Relaxed structures from a DFT study of Mn at the Σ7 (111) twist grain boundary in fcc Cu

They can include metastable forms and reference structures, such as a clean host or a free molecule. Learned potentials proposed many of the starting structures, and made any amorphous part.

A periodic cell (Cu272Mn, net moment 4.2 μB), relaxed in r2SCAN with the first 42 atoms held:
273
Lattice="10.0342 5.7932 0 -10.0342 5.7932 0 0.9193 1.8469 27.0566" pbc="T T T"
Cu -2.649 2.04 0.041
Cu -4.966 2.892 0.038
Cu 1.723 2.892 0.038
Cu -0.711 3.716 0.015
Cu 5.978 3.716 0.015
Cu -7.898 6.226 0.034
Cu -1.209 6.226 0.034
Cu 5.481 6.226 0.034
Cu -5.994 7.833 0.041
Cu 0.696 7.833 0.041
Cu -1.621 8.685 0.038
Cu 2.634 9.509 0.015
Cu -0.296 1.278 0.087
Cu -3.052 4.601 0.088
Cu 3.637 4.601 0.088
Cu -5.489 5.315 0.107
Cu 1.201 5.315 0.107
Cu 7.89 5.315 0.107
Cu -3.64 7.071 0.087
Cu 3.049 7.071 0.087
Cu 0.293 10.394 0.088
Cu 1.228 2.668 24.914
Cu -2.705 5.989 24.91
Cu 3.984 5.988 24.91
Cu -4.551 7.746 24.891
Cu 2.138 7.746 24.891
Cu 8.828 7.746 24.891
Cu -2.117 8.461 24.914
Cu 4.572 8.461 24.914
Cu 0.64 11.782 24.91
Cu 3.565 3.552 24.982
Cu -0.69 4.374 24.962
Cu -5.063 5.232 24.956
Cu 1.626 5.232 24.956
Cu -6.964 6.836 24.963
Cu -0.274 6.836 24.963
Cu 6.415 6.836 24.963
Cu 0.22 9.345 24.982
Cu 6.91 9.345 24.982
Cu -4.034 10.167 24.962
Cu 2.655 10.167 24.962
Cu -1.718 11.024 24.956
Cu 2.634 1.784 2.12
Cu 0.252 2.63 2.111
Cu -2.136 3.433 2.108
Cu 4.552 3.433 2.108
Cu -4.52 4.264 2.134
Cu 2.169 4.263 2.134
Cu -6.938 5.096 2.115
Cu -0.248 5.095 2.115
Cu 6.44 5.095 2.114
Cu -9.314 5.941 2.13
Cu -2.624 5.94 2.129
Cu 4.065 5.94 2.13
Cu -5.02 6.748 2.133
Cu 1.669 6.748 2.132
Cu 8.359 6.748 2.133
Cu -0.711 7.578 2.119
Cu 5.979 7.577 2.119
Cu -3.093 8.423 2.111
Cu 3.597 8.424 2.11
Cu 1.208 9.227 2.107
Cu -1.175 10.057 2.133
Cu 1.202 1.512 4.183
Cu -1.184 2.335 4.181
Cu -3.571 3.158 4.182
Cu 3.118 3.158 4.184
Cu -5.965 3.993 4.182
Cu 0.724 3.992 4.183
Cu -1.668 4.815 4.179
Cu 5.021 4.816 4.179
Cu -4.053 5.645 4.189
Cu 2.635 5.645 4.189
Cu 9.325 5.646 4.189
Cu -6.446 6.47 4.185
Cu 0.243 6.47 4.182
Cu 6.932 6.47 4.183
Cu -2.143 7.305 4.181
Cu 4.546 7.306 4.18
Cu -4.53 8.128 4.18
Cu 2.161 8.129 4.178
Cu -0.227 8.953 4.181
Cu -2.621 9.786 4.18
Cu 1.677 10.61 4.179
Cu -0.231 1.228 6.247
Cu 1.679 2.882 6.247
Cu -0.711 3.709 6.245
Cu -3.099 4.534 6.245
Cu 3.589 4.536 6.246
Cu -5.487 5.365 6.248
Cu 1.202 5.365 6.247
Cu 7.891 5.366 6.246
Cu -7.877 6.193 6.245
Cu -1.189 6.191 6.24
Cu 5.499 6.195 6.239
Cu -3.577 7.021 6.244
Cu 3.113 7.022 6.243
Cu -5.965 7.847 6.248
Cu 0.725 7.847 6.242
Cu 7.415 7.846 6.247
Cu -1.666 8.676 6.24
Cu 5.026 8.676 6.243
Cu -4.057 9.505 6.242
Cu 2.634 9.505 6.242
Cu 0.246 10.33 6.243
Cu 0.241 2.604 8.311
Cu -2.145 3.426 8.313
Cu 4.542 3.43 8.312
Cu -4.532 4.252 8.309
Cu 2.156 4.252 8.31
Cu -6.919 5.087 8.308
Cu -0.23 5.085 8.306
Cu 6.454 5.092 8.298
Cu -2.622 5.908 8.298
Cu 4.066 5.914 8.301
Cu -5.008 6.741 8.313
Cu 1.682 6.742 8.306
Cu 8.372 6.74 8.313
Cu -7.399 7.564 8.312
Cu -0.71 7.564 8.299
Cu 5.98 7.567 8.309
Cu -3.106 8.398 8.3
Cu 3.589 8.4 8.302
Cu 1.2 9.223 8.306
Cu -1.189 10.047 8.302
Cu 0.723 11.705 8.304
Cu -2.157 7.287 10.34
Cu -2.633 9.785 10.346
Cu 1.188 1.498 10.361
Cu -1.192 2.328 10.389
Cu -3.581 3.137 10.385
Cu 3.105 3.134 10.383
Cu 0.723 3.978 10.375
Cu -1.655 4.806 10.362
Cu 5.027 4.813 10.359
Cu -4.05 5.615 10.364
Cu 2.636 5.619 10.361
Cu -6.428 6.461 10.379
Cu 0.262 6.459 10.365
Cu 6.951 6.466 10.376
Cu 4.537 7.297 10.358
Cu -4.538 8.124 10.383
Cu 2.161 8.124 10.368
Cu -0.236 8.928 10.365
Cu 4.07 9.775 10.371
Cu 1.685 10.6 10.363
Cu -0.706 11.406 10.366
Cu -3.03 4.492 12.416
Cu 3.648 4.487 12.41
Cu -7.878 6.234 12.386
Cu 5.507 6.242 12.388
Cu -1.175 6.254 12.387
Cu 9.758 6.946 12.412
Cu -3.617 6.956 12.403
Cu 3.079 6.955 12.403
Cu 0.749 7.835 12.443
Cu -1.742 8.675 12.382
Cu -4.041 9.52 12.446
Cu 2.666 9.517 12.445
Cu 0.296 10.257 12.426
Cu 1.63 2.868 12.456
Cu -0.683 3.722 12.458
Cu -5.464 5.334 12.461
Cu 1.225 5.33 12.456
Cu 7.905 5.335 12.456
Cu -5.969 7.84 12.48
Cu 7.413 7.845 12.48
Cu 4.981 8.67 12.457
Cu 0.268 1.662 14.645
Cu 2.631 2.395 14.6
Cu -1.744 3.235 14.591
Cu 0.698 4.082 14.569
Cu -3.664 4.949 14.641
Cu 3.044 4.943 14.642
Cu -5.523 6.572 14.592
Cu 1.22 6.572 14.581
Cu 7.864 6.578 14.591
Cu 3.62 7.435 14.646
Mn -0.717 8.195 14.557
Cu 5.975 8.186 14.602
Cu -5.089 9.042 14.586
Cu 1.64 9.053 14.589
Cu -2.674 9.878 14.561
Cu 4.046 9.871 14.571
Cu -0.31 10.792 14.645
Cu -1.244 5.643 14.661
Cu 5.448 5.682 14.668
Cu -3.119 7.415 14.655
Cu 2.113 11.476 14.666
Cu -0.271 3.005 16.671
Cu 2.119 3.802 16.668
Cu -2.194 4.625 16.699
Cu 4.505 4.626 16.696
Cu -6.465 5.459 16.676
Cu 0.228 5.471 16.665
Cu 6.918 5.466 16.676
Cu -4.091 6.298 16.694
Cu 2.613 6.303 16.688
Cu 9.294 6.317 16.693
Cu -8.38 7.117 16.692
Cu -1.698 7.108 16.704
Cu 5.003 7.114 16.697
Cu -5.995 7.943 16.677
Cu 0.706 7.942 16.693
Cu 7.382 7.946 16.682
Cu -3.611 8.791 16.668
Cu 3.08 8.787 16.675
Cu -1.228 9.609 16.683
Cu 5.462 9.59 16.671
Cu 1.154 10.419 16.691
Cu 1.169 2.712 18.741
Cu 3.557 3.532 18.747
Cu -0.739 4.37 18.744
Cu 5.953 4.366 18.745
Cu -5.039 5.19 18.746
Cu 1.653 5.193 18.74
Cu -6.95 6.845 18.746
Cu -4.562 7.679 18.743
Cu 8.817 7.684 18.747
Cu -2.175 8.504 18.747
Cu 4.514 8.502 18.746
Cu 2.604 10.158 18.745
Cu -3.135 3.533 18.752
Cu -2.656 6.015 18.761
Cu 4.041 6.017 18.753
Cu -0.26 6.845 18.751
Cu 6.431 6.845 18.75
Cu 2.133 7.677 18.753
Cu 0.212 9.327 18.753
Cu -1.692 10.992 18.752
Cu 0.694 11.812 18.75
Cu -1.697 3.263 20.813
Cu 0.697 4.094 20.807
Cu -3.607 4.916 20.82
Cu 3.084 4.916 20.814
Cu -1.219 5.742 20.814
Cu 5.472 5.741 20.813
Cu -5.522 6.576 20.809
Cu 1.168 6.575 20.81
Cu 7.858 6.579 20.813
Cu -3.131 7.402 20.807
Cu 3.562 7.4 20.81
Cu 10.25 7.402 20.805
Cu -7.434 8.229 20.813
Cu -0.745 8.229 20.817
Cu 5.945 8.229 20.816
Cu -5.042 9.054 20.811
Cu 1.648 9.053 20.814
Cu -2.647 9.888 20.811
Cu 4.041 9.887 20.81
Cu -0.26 10.711 20.817
Cu 2.127 11.534 20.812
Cu -0.247 2.998 22.862
Cu 2.135 3.827 22.888
Cu -2.165 4.631 22.887
Cu 4.525 4.631 22.886
Cu 0.217 5.476 22.877
Cu 6.906 5.476 22.877
Cu -4.093 6.306 22.864
Cu 2.597 6.305 22.864
Cu -8.386 7.115 22.867
Cu -1.697 7.114 22.869
Cu 4.993 7.114 22.87
Cu -6.01 7.959 22.881
Cu 0.679 7.958 22.883
Cu 7.369 7.96 22.883
Cu -3.592 8.791 22.862
Cu 3.097 8.79 22.863
Cu -1.21 9.621 22.89
Cu 5.479 9.62 22.891
Cu 1.18 10.424 22.886
Cu 3.561 11.269 22.877
Cu -0.747 12.099 22.864

A periodic cell (Cu272Mn, net moment 4.2 μB), relaxed in r2SCAN with the first 42 atoms held:
273
Lattice="10.0342 5.7932 0 -10.0342 5.7932 0 0.9193 1.8469 27.0566" pbc="T T T"
Cu -2.649 2.04 0.041
Cu -4.966 2.892 0.038
Cu 1.723 2.892 0.038
Cu -0.711 3.716 0.015
Cu 5.978 3.716 0.015
Cu -7.898 6.226 0.034
Cu -1.209 6.226 0.034
Cu 5.481 6.226 0.034
Cu -5.994 7.833 0.041
Cu 0.696 7.833 0.041
Cu -1.621 8.685 0.038
Cu 2.634 9.509 0.015
Cu -0.296 1.278 0.087
Cu -3.052 4.601 0.088
Cu 3.637 4.601 0.088
Cu -5.489 5.315 0.107
Cu 1.201 5.315 0.107
Cu 7.89 5.315 0.107
Cu -3.64 7.071 0.087
Cu 3.049 7.071 0.087
Cu 0.293 10.394 0.088
Cu 1.228 2.668 24.914
Cu -2.705 5.989 24.91
Cu 3.984 5.988 24.91
Cu -4.551 7.746 24.891
Cu 2.138 7.746 24.891
Cu 8.828 7.746 24.891
Cu -2.117 8.461 24.914
Cu 4.572 8.461 24.914
Cu 0.64 11.782 24.91
Cu 3.565 3.552 24.982
Cu -0.69 4.374 24.962
Cu -5.063 5.232 24.956
Cu 1.626 5.232 24.956
Cu -6.964 6.836 24.963
Cu -0.274 6.836 24.963
Cu 6.415 6.836 24.963
Cu 0.22 9.345 24.982
Cu 6.91 9.345 24.982
Cu -4.034 10.167 24.962
Cu 2.655 10.167 24.962
Cu -1.718 11.024 24.956
Cu 2.634 1.785 2.119
Cu 0.251 2.63 2.11
Cu -2.137 3.433 2.107
Cu 4.552 3.433 2.108
Cu -4.52 4.264 2.133
Cu 2.169 4.263 2.134
Cu -6.939 5.096 2.114
Cu -0.249 5.096 2.114
Cu 6.441 5.095 2.115
Cu -9.315 5.941 2.129
Cu -2.625 5.941 2.129
Cu 4.065 5.94 2.129
Cu -5.021 6.749 2.132
Cu 1.669 6.748 2.132
Cu 8.358 6.748 2.133
Cu -0.71 7.578 2.119
Cu 5.979 7.578 2.119
Cu -3.093 8.423 2.111
Cu 3.597 8.423 2.11
Cu 1.207 9.226 2.107
Cu -1.175 10.057 2.134
Cu 1.2 1.512 4.181
Cu -1.186 2.336 4.18
Cu -3.572 3.159 4.182
Cu 3.116 3.158 4.183
Cu -5.966 3.993 4.179
Cu 0.723 3.992 4.181
Cu -1.668 4.816 4.178
Cu 5.021 4.816 4.179
Cu -4.054 5.646 4.187
Cu 2.635 5.644 4.188
Cu 9.324 5.645 4.19
Cu -6.447 6.471 4.183
Cu 0.243 6.47 4.184
Cu 6.932 6.47 4.184
Cu -2.143 7.306 4.182
Cu 4.546 7.305 4.181
Cu -4.53 8.129 4.18
Cu 2.16 8.128 4.178
Cu -0.228 8.952 4.183
Cu -2.622 9.786 4.183
Cu 1.675 10.61 4.177
Cu -0.235 1.23 6.245
Cu 1.676 2.883 6.244
Cu -0.712 3.712 6.244
Cu -3.1 4.536 6.243
Cu 3.588 4.534 6.245
Cu -5.489 5.366 6.243
Cu 1.201 5.364 6.247
Cu 7.89 5.365 6.249
Cu -7.881 6.193 6.24
Cu -1.188 6.193 6.242
Cu 5.499 6.192 6.242
Cu -3.577 7.022 6.244
Cu 3.111 7.021 6.242
Cu -5.967 7.847 6.246
Cu 0.724 7.846 6.246
Cu 7.413 7.847 6.247
Cu -1.667 8.676 6.246
Cu 5.022 8.675 6.241
Cu -4.057 9.504 6.245
Cu 2.632 9.505 6.239
Cu 0.243 10.33 6.245
Cu 0.238 2.606 8.31
Cu -2.147 3.43 8.309
Cu 4.54 3.429 8.312
Cu -4.534 4.253 8.301
Cu 2.153 4.252 8.31
Cu -6.922 5.089 8.298
Cu -0.231 5.088 8.308
Cu 6.457 5.088 8.308
Cu -2.62 5.913 8.298
Cu 4.064 5.909 8.298
Cu -5.009 6.743 8.306
Cu 1.679 6.739 8.308
Cu 8.368 6.743 8.313
Cu -7.404 7.568 8.305
Cu -0.711 7.566 8.309
Cu 5.977 7.565 8.304
Cu -3.105 8.399 8.308
Cu 3.583 8.398 8.299
Cu 1.196 9.223 8.306
Cu -1.19 10.047 8.31
Cu 0.718 11.709 8.299
Cu -4.047 5.621 10.348
Cu 4.53 7.289 10.346
Cu 1.681 10.606 10.347
Cu 1.187 1.501 10.361
Cu -1.195 2.331 10.387
Cu -3.582 3.136 10.371
Cu 3.101 3.138 10.382
Cu 0.721 3.98 10.377
Cu -1.659 4.808 10.362
Cu 5.029 4.808 10.361
Cu 2.634 5.617 10.364
Cu -6.434 6.468 10.362
Cu 0.259 6.46 10.378
Cu 6.947 6.464 10.377
Cu -2.156 7.295 10.359
Cu -4.542 8.123 10.383
Cu 2.145 8.118 10.368
Cu -0.24 8.929 10.381
Cu -2.624 9.774 10.373
Cu 4.066 9.774 10.355
Cu -0.711 11.412 10.364
Cu -3.051 4.485 12.409
Cu 3.649 4.494 12.412
Cu -5.467 5.351 12.416
Cu -7.867 6.23 12.386
Cu -1.193 6.238 12.388
Cu 5.503 6.242 12.384
Cu -3.623 6.959 12.404
Cu 3.066 6.965 12.402
Cu 9.76 6.952 12.409
Cu 4.982 8.66 12.424
Cu 2.644 9.508 12.411
Cu 0.302 10.279 12.408
Cu 1.628 2.87 12.459
Cu -0.689 3.724 12.456
Cu 1.221 5.333 12.464
Cu 7.908 5.334 12.461
Cu 0.716 7.838 12.475
Cu 7.415 7.844 12.476
Cu -5.973 7.851 12.473
Cu -1.716 8.667 12.455
Cu -4.032 9.517 12.453
Cu 0.251 1.658 14.649
Cu 2.628 2.393 14.603
Cu -1.744 3.26 14.592
Cu 0.692 4.077 14.575
Cu 3.026 4.935 14.641
Cu -3.617 4.981 14.644
Cu -5.496 6.602 14.578
Cu 1.192 6.58 14.592
Cu 7.884 6.577 14.59
Cu -3.075 7.444 14.642
Cu -0.72 8.183 14.598
Cu 5.99 8.172 14.589
Cu 1.585 9.043 14.575
Cu -5.088 9.057 14.588
Cu -2.652 9.869 14.569
Mn 4.036 9.871 14.554
Cu -0.32 10.748 14.634
Cu -1.206 5.685 14.67
Cu 5.466 5.673 14.662
Cu 3.61 7.388 14.655
Cu 2.076 11.501 14.676
Cu -0.269 3 16.677
Cu 2.119 3.801 16.674
Cu -2.179 4.632 16.7
Cu 4.503 4.633 16.693
Cu -6.467 5.476 16.692
Cu 0.232 5.462 16.681
Cu 6.922 5.464 16.673
Cu -4.086 6.307 16.685
Cu 2.605 6.298 16.695
Cu 9.3 6.304 16.687
Cu -8.382 7.125 16.701
Cu -1.69 7.116 16.693
Cu 5.005 7.121 16.691
Cu -5.996 7.95 16.678
Cu 0.693 7.941 16.677
Cu 7.39 7.945 16.679
Cu -3.616 8.792 16.669
Cu 3.069 8.776 16.689
Cu -1.223 9.592 16.665
Cu 5.482 9.595 16.685
Cu 1.161 10.418 16.691
Cu 1.171 2.712 18.747
Cu 3.559 3.537 18.75
Cu 5.952 4.369 18.743
Cu -5.035 5.193 18.748
Cu 1.654 5.192 18.749
Cu -0.261 6.845 18.749
Cu 6.433 6.846 18.747
Cu -4.562 7.681 18.742
Cu 8.82 7.678 18.745
Cu -2.176 8.505 18.74
Cu 4.517 8.505 18.748
Cu 0.213 9.325 18.746
Cu -1.689 10.984 18.741
Cu -3.124 3.532 18.758
Cu -0.737 4.366 18.751
Cu -2.652 6.02 18.752
Cu 4.041 6.022 18.752
Cu -6.949 6.852 18.758
Cu 2.123 7.674 18.754
Cu 2.607 10.159 18.751
Cu 0.697 11.811 18.751
Cu -1.693 3.26 20.817
Cu 0.699 4.095 20.812
Cu -3.604 4.917 20.817
Cu 3.086 4.918 20.817
Cu -1.218 5.741 20.814
Cu 5.473 5.742 20.812
Cu -5.519 6.577 20.811
Cu 1.167 6.575 20.815
Cu 7.859 6.575 20.808
Cu -3.129 7.402 20.805
Cu 3.56 7.402 20.808
Cu 10.251 7.401 20.807
Cu -7.433 8.233 20.819
Cu -0.745 8.229 20.813
Cu 5.946 8.229 20.816
Cu -5.04 9.056 20.811
Cu 1.648 9.055 20.814
Cu -2.646 9.888 20.807
Cu 4.043 9.888 20.812
Cu -0.259 10.71 20.814
Cu 2.128 11.535 20.815
Cu -0.245 2.997 22.864
Cu 2.135 3.829 22.891
Cu -2.164 4.631 22.887
Cu 4.525 4.631 22.886
Cu 0.216 5.476 22.879
Cu 6.907 5.476 22.876
Cu -4.091 6.306 22.864
Cu 2.598 6.306 22.865
Cu -8.386 7.114 22.869
Cu -1.697 7.115 22.868
Cu 4.993 7.114 22.869
Cu -6.009 7.959 22.882
Cu 0.679 7.959 22.882
Cu 7.37 7.957 22.882
Cu -3.591 8.791 22.862
Cu 3.098 8.791 22.864
Cu -1.21 9.621 22.888
Cu 5.48 9.621 22.89
Cu 1.18 10.424 22.886
Cu 3.562 11.27 22.878
Cu -0.747 12.098 22.864

A periodic cell (Cu272Mn, net moment 4.2 μB), relaxed in r2SCAN with the first 42 atoms held:
273
Lattice="10.0342 5.7932 0 -10.0342 5.7932 0 0.9193 1.8469 27.0566" pbc="T T T"
Cu -2.649 2.04 0.041
Cu -4.966 2.892 0.038
Cu 1.723 2.892 0.038
Cu -0.711 3.716 0.015
Cu 5.978 3.716 0.015
Cu -7.898 6.226 0.034
Cu -1.209 6.226 0.034
Cu 5.481 6.226 0.034
Cu -5.994 7.833 0.041
Cu 0.696 7.833 0.041
Cu -1.621 8.685 0.038
Cu 2.634 9.509 0.015
Cu -0.296 1.278 0.087
Cu -3.052 4.601 0.088
Cu 3.637 4.601 0.088
Cu -5.489 5.315 0.107
Cu 1.201 5.315 0.107
Cu 7.89 5.315 0.107
Cu -3.64 7.071 0.087
Cu 3.049 7.071 0.087
Cu 0.293 10.394 0.088
Cu 1.228 2.668 24.914
Cu -2.705 5.989 24.91
Cu 3.984 5.988 24.91
Cu -4.551 7.746 24.891
Cu 2.138 7.746 24.891
Cu 8.828 7.746 24.891
Cu -2.117 8.461 24.914
Cu 4.572 8.461 24.914
Cu 0.64 11.782 24.91
Cu 3.565 3.552 24.982
Cu -0.69 4.374 24.962
Cu -5.063 5.232 24.956
Cu 1.626 5.232 24.956
Cu -6.964 6.836 24.963
Cu -0.274 6.836 24.963
Cu 6.415 6.836 24.963
Cu 0.22 9.345 24.982
Cu 6.91 9.345 24.982
Cu -4.034 10.167 24.962
Cu 2.655 10.167 24.962
Cu -1.718 11.024 24.956
Cu 2.633 1.785 2.119
Cu 0.251 2.63 2.111
Cu -2.138 3.433 2.108
Cu 4.551 3.433 2.109
Cu -4.521 4.264 2.133
Cu 2.169 4.263 2.134
Cu -6.939 5.096 2.114
Cu -0.249 5.096 2.113
Cu 6.44 5.096 2.115
Cu -9.315 5.941 2.129
Cu -2.626 5.941 2.13
Cu 4.064 5.94 2.13
Cu -5.021 6.749 2.133
Cu 1.669 6.748 2.132
Cu 8.357 6.748 2.132
Cu -0.711 7.578 2.119
Cu 5.978 7.578 2.119
Cu -3.094 8.424 2.111
Cu 3.596 8.423 2.11
Cu 1.207 9.227 2.107
Cu -1.177 10.057 2.134
Cu 1.199 1.512 4.182
Cu -1.187 2.335 4.179
Cu -3.574 3.159 4.182
Cu 3.115 3.159 4.184
Cu -5.967 3.993 4.18
Cu 0.722 3.992 4.182
Cu -1.67 4.816 4.177
Cu 5.019 4.816 4.181
Cu -4.056 5.646 4.188
Cu 2.634 5.644 4.189
Cu 9.322 5.646 4.189
Cu -6.449 6.471 4.184
Cu 0.241 6.47 4.183
Cu 6.93 6.47 4.185
Cu -2.145 7.306 4.182
Cu 4.545 7.305 4.182
Cu -4.532 8.129 4.181
Cu 2.158 8.128 4.178
Cu -0.229 8.952 4.182
Cu -2.624 9.786 4.183
Cu 1.674 10.61 4.177
Cu -0.237 1.229 6.244
Cu 1.675 2.882 6.246
Cu -0.715 3.71 6.242
Cu -3.101 4.537 6.242
Cu 3.586 4.535 6.248
Cu -5.49 5.367 6.245
Cu 1.199 5.364 6.246
Cu 7.886 5.366 6.248
Cu -7.883 6.194 6.241
Cu -1.192 6.192 6.241
Cu 5.496 6.193 6.244
Cu -3.58 7.023 6.245
Cu 3.109 7.022 6.243
Cu -5.968 7.847 6.248
Cu 0.721 7.846 6.242
Cu 7.409 7.848 6.246
Cu -1.669 8.676 6.244
Cu 5.021 8.676 6.243
Cu -4.06 9.505 6.246
Cu 2.63 9.505 6.239
Cu 0.24 10.33 6.242
Cu 0.235 2.605 8.308
Cu -2.151 3.429 8.311
Cu 4.537 3.43 8.314
Cu -4.532 4.255 8.3
Cu 2.151 4.253 8.311
Cu -6.924 5.09 8.299
Cu -0.236 5.084 8.302
Cu 6.453 5.089 8.309
Cu -2.625 5.913 8.301
Cu 4.061 5.913 8.304
Cu -5.012 6.743 8.312
Cu 1.677 6.74 8.306
Cu 8.362 6.743 8.312
Cu -7.405 7.566 8.31
Cu -0.715 7.565 8.303
Cu 5.972 7.566 8.31
Cu -3.109 8.4 8.309
Cu 3.581 8.399 8.301
Cu 1.192 9.223 8.301
Cu -1.195 10.048 8.306
Cu 0.714 11.708 8.297
Cu 4.077 9.778 10.347
Cu 1.678 10.606 10.341
Cu 1.182 1.5 10.36
Cu -1.2 2.329 10.386
Cu -3.586 3.136 10.38
Cu 3.099 3.136 10.384
Cu 0.718 3.977 10.372
Cu -1.662 4.806 10.36
Cu 5.025 4.812 10.363
Cu -4.052 5.62 10.362
Cu 2.631 5.621 10.367
Cu -6.434 6.463 10.377
Cu 0.252 6.454 10.363
Cu 6.94 6.464 10.381
Cu -2.159 7.295 10.357
Cu 4.523 7.297 10.362
Cu -4.545 8.125 10.386
Cu 2.143 8.122 10.367
Cu -0.247 8.929 10.369
Cu -2.629 9.776 10.374
Cu -0.718 11.413 10.36
Cu -3.043 4.487 12.412
Cu 3.642 4.492 12.409
Cu -7.885 6.232 12.385
Cu -1.196 6.235 12.384
Cu 5.487 6.247 12.392
Cu 9.75 6.95 12.41
Cu -3.626 6.96 12.406
Cu 3.045 6.976 12.421
Cu 0.701 7.828 12.446
Cu 2.674 9.532 12.384
Cu 0.298 10.273 12.398
Cu 1.625 2.867 12.456
Cu -0.69 3.719 12.454
Cu -5.467 5.341 12.454
Cu 1.215 5.326 12.454
Cu 7.9 5.335 12.464
Cu -5.977 7.845 12.479
Cu 7.406 7.843 12.479
Cu -1.721 8.667 12.451
Cu 4.977 8.672 12.451
Cu -4.039 9.52 12.453
Cu 0.267 1.648 14.647
Cu 2.637 2.419 14.601
Cu -1.74 3.252 14.591
Cu 0.693 4.065 14.57
Cu -3.648 4.964 14.64
Cu 3.041 4.959 14.639
Cu 1.176 6.549 14.586
Cu -5.505 6.583 14.588
Cu 7.866 6.588 14.592
Cu -0.739 8.157 14.594
Cu 5.984 8.196 14.599
Cu -5.082 9.045 14.59
Mn 1.614 9.045 14.559
Cu -2.646 9.859 14.569
Cu 4.056 9.876 14.558
Cu -0.327 10.776 14.627
Cu -1.23 5.667 14.665
Cu 5.483 5.663 14.666
Cu -3.094 7.428 14.65
Cu 3.656 7.41 14.656
Cu 2.121 11.522 14.679
Cu -0.268 3.001 16.674
Cu 2.123 3.808 16.669
Cu -2.187 4.628 16.697
Cu 4.507 4.631 16.693
Cu -6.457 5.458 16.672
Cu 0.227 5.459 16.679
Cu 6.931 5.458 16.676
Cu -4.084 6.304 16.69
Cu 2.608 6.31 16.684
Cu 9.301 6.311 16.69
Cu -8.376 7.129 16.702
Cu -1.691 7.11 16.695
Cu 5.018 7.111 16.7
Cu -5.993 7.945 16.678
Cu 0.689 7.934 16.695
Cu 7.39 7.944 16.681
Cu -3.609 8.791 16.671
Cu 3.093 8.784 16.688
Cu -1.211 9.591 16.656
Cu 5.471 9.592 16.667
Cu 1.161 10.437 16.708
Cu 1.173 2.716 18.745
Cu 3.56 3.535 18.747
Cu -0.738 4.367 18.748
Cu 5.955 4.366 18.744
Cu -5.034 5.19 18.743
Cu 1.656 5.195 18.743
Cu -6.945 6.845 18.747
Cu -4.56 7.68 18.743
Cu 2.131 7.679 18.75
Cu 8.822 7.68 18.746
Cu -2.171 8.505 18.739
Cu -1.683 10.983 18.74
Cu -3.13 3.531 18.75
Cu -2.65 6.018 18.753
Cu 4.042 6.02 18.751
Cu -0.262 6.84 18.758
Cu 6.438 6.842 18.751
Cu 4.524 8.501 18.752
Cu 0.216 9.327 18.752
Cu 2.61 10.159 18.751
Cu 0.697 11.819 18.761
Cu -1.695 3.261 20.814
Cu 0.7 4.096 20.81
Cu -3.603 4.916 20.816
Cu 3.087 4.917 20.815
Cu -1.218 5.74 20.818
Cu 5.474 5.74 20.813
Cu -5.518 6.576 20.809
Cu 1.17 6.576 20.811
Cu 7.862 6.575 20.81
Cu -3.128 7.402 20.805
Cu 3.562 7.401 20.807
Cu 10.252 7.404 20.81
Cu -7.431 8.229 20.814
Cu -0.743 8.229 20.815
Cu 5.95 8.227 20.819
Cu -5.039 9.055 20.811
Cu 1.65 9.055 20.815
Cu -2.644 9.888 20.807
Cu 4.045 9.887 20.811
Cu -0.257 10.71 20.817
Cu 2.13 11.535 20.815
Cu -0.246 2.999 22.864
Cu 2.136 3.828 22.889
Cu -2.164 4.63 22.888
Cu 4.526 4.63 22.886
Cu 0.218 5.476 22.878
Cu 6.907 5.476 22.877
Cu -4.091 6.305 22.864
Cu 2.599 6.305 22.864
Cu -8.384 7.115 22.869
Cu -1.696 7.114 22.868
Cu 4.994 7.113 22.869
Cu -6.008 7.959 22.881
Cu 0.68 7.959 22.883
Cu 7.371 7.957 22.883
Cu -3.591 8.791 22.861
Cu 3.099 8.791 22.864
Cu -1.209 9.62 22.889
Cu 5.481 9.62 22.889
Cu 1.182 10.424 22.888
Cu 3.563 11.269 22.877
Cu -0.746 12.099 22.864
